Relaxed structures: R-3m Ba2NF(0001) on P-3m1 Nd2O3(0001)

2 cells of Ba2NF(0001) on 2 of Nd2O3(0001), with [11-20] along [11-20]; the film is strained by −3.4% and −3.4% in the plane and +2.9% along its normal. The learned potential PET-MAD placed the film on the substrate, for up to three pairs of terminations. DFT then relaxed up to 6 Å on each side of the interface, with the rest of the substrate held and the rest of the film rigid, and the same atoms of each slab alone.

The interface (16 Ba, 8 F, 8 N, 16 Nd and 24 O atoms), relaxed in r2SCAN+rVV10:
72
Lattice="3.8412 0 0 0 6.6531 0 0 0 64" pbc="T T F"
O 3.841 2.216 6.58
O 1.92 5.543 6.58
Nd 1.919 1.106 7.263
Nd 3.84 4.432 7.263
O 0.003 0.006 8.831
O 1.924 3.333 8.831
Nd 3.839 2.217 10.364
Nd 1.919 5.543 10.364
O 1.922 1.11 11.059
O 0.002 4.436 11.059
O 0 2.218 12.87
O 1.921 5.544 12.87
Nd 1.921 1.109 13.512
Nd 0 4.435 13.512
O 0 0 14.989
O 1.921 3.327 14.989
Nd 0 2.218 16.467
Nd 1.921 5.544 16.467
O 1.921 1.109 17.109
O 0 4.435 17.109
O 0 2.218 18.853
O 1.921 5.544 18.853
Nd 1.921 1.109 19.496
Nd 0 4.435 19.496
O 0 0 20.973
O 1.921 3.327 20.973
Nd 0 2.218 22.45
Nd 1.921 5.544 22.45
O 1.921 1.109 23.093
O 0 4.435 23.093
O 3.841 2.222 24.836
O 1.92 5.54 24.857
Nd 1.92 1.113 25.476
Nd 0 4.433 25.507
O 1.919 3.263 26.934
O 3.84 0.061 27.026
Nd 3.839 2.222 28.385
Nd 1.918 5.594 28.611
O 3.839 4.396 29.082
O 1.919 1.225 29.271
F 1.916 5.53 30.924
Ba 1.913 1.128 32.267
Ba 3.835 4.381 32.299
N 3.833 6.646 33.656
N 1.916 3.362 34.031
Ba 1.913 5.556 35.341
Ba 3.834 2.196 35.418
F 1.914 1.121 37.251
F 3.834 4.448 37.251
Ba 3.834 0.012 39.091
Ba 1.913 3.338 39.091
N 3.836 2.231 40.631
N 1.915 5.557 40.631
Ba 1.913 1.121 42.173
Ba 3.833 4.447 42.173
F 3.834 0.012 44.013
F 1.914 3.339 44.013
Ba 3.834 2.23 45.853
Ba 1.913 5.556 45.853
N 1.915 1.122 47.393
N 3.836 4.449 47.393
Ba 3.833 0.012 48.934
Ba 1.913 3.338 48.934
F 3.834 2.23 50.775
F 1.914 5.556 50.775
Ba 1.917 1.116 52.662
Ba 0 4.463 52.736
N 3.832 0.016 54.076
N 1.918 3.335 54.362
Ba 0.001 2.229 55.772
Ba 1.923 5.531 55.832
F 0.003 4.431 57.175

The strained slab of R-3m Ba2NF(0001) alone (16 Ba, 8 F and 8 N atoms), relaxed in r2SCAN+rVV10:
32
Lattice="3.8412 0 0 0 6.6531 0 0 0 40.32" pbc="T T F"
F 1.916 5.557 7.064
Ba 1.918 1.099 8.439
Ba 3.838 4.434 8.391
N 3.835 0.005 9.818
N 1.912 3.349 10.14
Ba 1.918 5.538 11.486
Ba 3.836 2.216 11.552
F 1.915 1.109 13.393
F 3.836 4.436 13.393
Ba 3.836 0 15.234
Ba 1.915 3.327 15.234
N 3.838 2.219 16.774
N 1.917 5.545 16.774
Ba 1.915 1.109 18.315
Ba 3.835 4.435 18.315
F 3.836 0 20.155
F 1.915 3.327 20.155
Ba 3.836 2.218 21.996
Ba 1.915 5.544 21.996
N 1.917 1.11 23.536
N 3.838 4.437 23.536
Ba 3.835 0 25.077
Ba 1.915 3.326 25.077
F 3.836 2.218 26.917
F 1.915 5.545 26.917
Ba 1.918 1.104 28.804
Ba 0.002 4.451 28.878
N 3.833 0.004 30.218
N 1.92 3.323 30.505
Ba 0.003 2.217 31.914
Ba 1.925 5.519 31.975
F 0.005 4.419 33.317
